Relaxed structures: P42/nmc ZrO2(001) on P21/m HfSe3(001)

3 cells of ZrO2(001) on 2 of HfSe3(001), with [100] along [010]; the film is strained by +3.5% and −0.3% in the plane and −0.4% along its normal. The learned potential PET-MAD placed the film on the substrate, for up to three pairs of terminations. DFT then relaxed up to 6 Å on each side of the interface, with the rest of the substrate held and the rest of the film rigid, and the same atoms of each slab alone.

The interface (12 Hf, 42 O, 36 Se and 21 Zr atoms), relaxed in r2SCAN+rVV10:
111
Lattice="3.723 0 0 0 10.7531 0 0 0 60.48" pbc="T T F"
Se 0.932 5.163 7.733
Se 0.932 10.54 7.733
Se 0.925 2.143 7.755
Se 0.925 7.519 7.755
Hf 2.79 0.96 9.355
Hf 2.79 6.336 9.355
Se 2.792 3.65 10.345
Se 2.792 9.026 10.345
Se 0.93 0.956 11.325
Se 0.93 6.333 11.325
Hf 0.931 3.645 12.312
Hf 0.931 9.022 12.312
Se 2.792 2.452 13.909
Se 2.792 4.816 13.942
Se 2.792 7.828 13.909
Se 2.792 10.193 13.942
Se 0.931 1.014 17.152
Se 0.931 3.378 17.184
Se 0.931 6.39 17.152
Se 0.931 8.754 17.184
Hf 2.792 2.184 18.782
Hf 2.792 7.561 18.782
Se 2.792 4.875 19.761
Se 2.792 10.252 19.761
Se 0.931 2.185 20.748
Se 0.931 7.561 20.748
Hf 0.931 4.876 21.727
Hf 0.931 10.253 21.727
Se 2.792 3.683 23.325
Se 2.792 9.059 23.325
Se 2.792 0.67 23.357
Se 2.792 6.047 23.357
Se 0.931 2.244 26.567
Se 0.931 4.609 26.6
Se 0.931 7.621 26.567
Se 0.931 9.985 26.6
Hf 2.792 3.415 28.197
Hf 2.792 8.792 28.197
Se 2.795 0.723 29.172
Se 2.795 6.112 29.172
Se 0.932 3.416 30.152
Se 0.932 8.792 30.17
Hf 0.934 0.716 31.137
Hf 0.935 6.117 31.137
Se 2.796 1.927 32.689
Se 2.8 4.901 32.683
Se 2.794 7.26 32.803
Se 2.796 10.32 32.795
O 0.928 5.227 35.249
O 0.916 8.8 35.219
O 0.926 1.614 35.251
Zr 2.722 1.625 36.079
Zr 2.724 5.219 36.078
Zr 2.709 8.799 36.055
O 3.05 3.422 36.958
O 3.047 7.014 36.957
O 3.046 10.584 36.958
O 1.57 1.628 37.933
O 1.57 5.216 37.932
O 1.559 8.798 37.922
Zr 1.949 3.422 38.871
Zr 1.947 7.011 38.867
Zr 1.947 10.585 38.867
O 0.063 3.426 39.797
O 0.061 7.011 39.796
O 0.061 10.592 39.796
O 1.95 1.635 40.449
O 1.95 5.217 40.449
O 1.95 8.802 40.445
Zr 0.087 1.631 41.411
Zr 0.087 5.215 41.411
Zr 0.087 8.8 41.411
O 0.088 3.423 42.455
O 0.088 7.008 42.455
O 0.088 10.592 42.455
O 1.949 1.631 42.988
O 1.949 5.216 42.988
O 1.949 8.8 42.988
Zr 1.949 3.423 44.032
Zr 1.949 7.008 44.032
Zr 1.949 10.592 44.032
O 0.087 3.423 45.033
O 0.087 7.008 45.033
O 0.087 10.592 45.033
O 1.949 1.631 45.591
O 1.949 5.216 45.591
O 1.949 8.8 45.591
Zr 0.087 1.631 46.593
Zr 0.087 5.215 46.593
Zr 0.087 8.8 46.593
O 0.091 3.424 47.601
O 0.091 7.008 47.601
O 0.091 10.593 47.601
O 1.939 1.63 48.228
O 1.939 5.215 48.228
O 1.939 8.799 48.228
Zr 1.911 3.423 49.237
Zr 1.911 7.007 49.237
Zr 1.911 10.592 49.237
O 0.054 3.43 50.155
O 0.054 7.014 50.155
O 0.054 10.599 50.155
O 1.913 1.639 50.931
O 1.913 5.223 50.931
O 1.913 8.807 50.931
Zr 0.052 1.635 51.809
Zr 0.052 5.22 51.809
Zr 0.052 8.804 51.809
O 0.051 3.429 52.764
O 0.051 7.013 52.764
O 0.051 10.598 52.764

The strained slab of P42/nmc ZrO2(001) alone (42 O and 21 Zr atoms), relaxed in r2SCAN+rVV10:
63
Lattice="3.723 0 0 0 10.7531 0 0 0 30.72" pbc="T T F"
O 2.986 5.058 6.602
O 2.987 8.948 6.602
O 2.074 1.625 6.665
Zr 1.186 5.129 7.443
Zr 1.187 8.876 7.443
Zr 0.141 1.626 7.545
O 0.911 7.003 8.212
O 0.719 3.381 8.435
O 0.719 10.624 8.435
O 2.593 1.626 9.338
O 2.298 5.186 9.287
O 2.298 8.82 9.287
Zr 1.98 3.396 10.246
Zr 1.948 7.003 10.204
Zr 1.98 10.609 10.246
O 0.118 7.004 11.114
O 0.141 3.435 11.202
O 0.141 10.574 11.203
O 1.955 1.629 11.798
O 1.967 5.235 11.808
O 1.967 8.777 11.808
Zr 0.103 1.631 12.775
Zr 0.103 5.216 12.775
Zr 0.103 8.8 12.775
O 0.103 3.423 13.819
O 0.103 7.008 13.819
O 0.103 10.592 13.819
O 1.965 1.632 14.352
O 1.965 5.216 14.352
O 1.965 8.8 14.352
Zr 1.964 3.424 15.396
Zr 1.964 7.008 15.396
Zr 1.964 10.592 15.396
O 0.102 3.423 16.397
O 0.102 7.008 16.397
O 0.102 10.592 16.397
O 1.964 1.631 16.955
O 1.964 5.216 16.955
O 1.964 8.8 16.955
Zr 0.103 1.631 17.957
Zr 0.103 5.216 17.957
Zr 0.103 8.8 17.957
O 0.107 3.424 18.965
O 0.107 7.008 18.965
O 0.107 10.593 18.965
O 1.954 1.631 19.592
O 1.954 5.215 19.592
O 1.954 8.799 19.592
Zr 1.926 3.423 20.601
Zr 1.926 7.008 20.601
Zr 1.926 10.592 20.601
O 0.069 3.43 21.519
O 0.069 7.015 21.519
O 0.069 10.599 21.519
O 1.929 1.639 22.295
O 1.929 5.223 22.295
O 1.929 8.808 22.295
Zr 0.067 1.635 23.173
Zr 0.067 5.22 23.173
Zr 0.067 8.804 23.173
O 0.066 3.429 24.128
O 0.066 7.013 24.128
O 0.066 10.598 24.128
